GeGa2O4 (Ama2)

The starting structure is a guess, made by putting other elements into another crystal's structure, and relaxing or resizing it with learned potentials.

r2SCAN: meta-GGA DFT (our DFT code), gave the structure
HSE06: hybrid DFT (VASP), at the r2SCAN geometry
PBEsol: plane-wave DFT (our DFT code), relaxed for itself
MACE-MPA-0: machine-learned potential, relaxed for itself

Computing times, on virtual CPUs of a shared Intel Xeon server
Method | k-points | One run
r2SCAN (our DFT code) | 3×6×6 | 3.7 min on 1 CPU
PBEsol (our DFT code) | 3×6×6 | 2.5 min on 1 CPU
mBEEF (VASP) | 3×6×6 | not given
r2SCAN (our DFT code, second run) | 3×6×6 | 2.1 min on 1 CPU
HSE12 (our DFT code) | 2×3×3 | 3.4 min on 1 CPU
HSE06 (VASP) | 2×3×3 | not given
HSE06+BSE (VASP) | 3×6×6 | not given
MACE-MPA-0 | n/a | 1 s on 1 CPU
One run is the wall time to compute the 14-atom cell from scratch, at fixed geometry with those k-points, plus any analysis of its bands, orbitals and charges, which differs between methods. The time of a method with +BSE in its name includes its semilocal bands and screening, but not the run whose gap it borrows.

data_GeGa2O4
_symmetry_space_group_name_H-M 'Ama2'
_symmetry_Int_Tables_number 40
_cell_length_a 8.285
_cell_length_b 9.78
_cell_length_c 5.077
_cell_angle_alpha 90
_cell_angle_beta 90
_cell_angle_gamma 90
loop_
_atom_site_label
_atom_site_fract_x
_atom_site_fract_y
_atom_site_fract_z
O1 0 0 0.1146
O2 0.25 0.1902 0.1764
O3 0.0786 0.197 0.6435
Ga1 0.0505 0.1667 0.9997
Ge1 0.25 0.0806 0.4875

Ga has 4 O at 1.78 to 1.89 Å; Ge has 3 O at 1.91 to 1.99 Å.

At 0 K, r2SCAN finds no imaginary vibration at the zone centre.

Band gap (eV): r2SCAN gives 3.86, HSE06 gives 4.65, PBEsol gives 3.30
Formation energy (eV/atom): r2SCAN gives −1.757, PBEsol gives −1.649, MACE-MPA-0 gives −1.775
Volume per atom (Å³): r2SCAN gives 14.69, PBEsol gives 14.55, MACE-MPA-0 gives 15.46
Mean static permittivity: r2SCAN gives 9.2, PBEsol gives 10.8
Bulk modulus (GPa): PBEsol gives 47, MACE-MPA-0 gives 45
Harmonic-mean electron mass (m_e): r2SCAN gives 1.039
Long-wavelength refractive index: r2SCAN gives 1.88, PBEsol gives 1.98

In r2SCAN the gap is indirect; the valence edge is mainly O p and Ge s. Excitons were added by the Bethe-Salpeter equation (HSE06+BSE, in VASP), on PBEsol bands moved rigidly to the gap of HSE06. In tests, such excitons' binding energies lay up to 35% above those of published calculations. The ions are held still. In a polar crystal their screening weakens the real binding, at times severalfold if it is well under 1 eV. The equation's k-mesh and limited bands can put its refractive index 5% off, or 10% near the absorption edge. HSE06's gap is often 1 to 3 eV too narrow in a wide-gap crystal, and about 1 eV in a thin film, which puts the excitons too low by as much, and an index up to 15% too high. In HSE06+BSE, the lowest direct exciton's binding energy is 0.69 eV, the lowest bright exciton's energy is 4.06 eV and the mean refractive index at 589 nm is 2.09. The binding energy counts from the smallest direct gap, and that exciton is bright.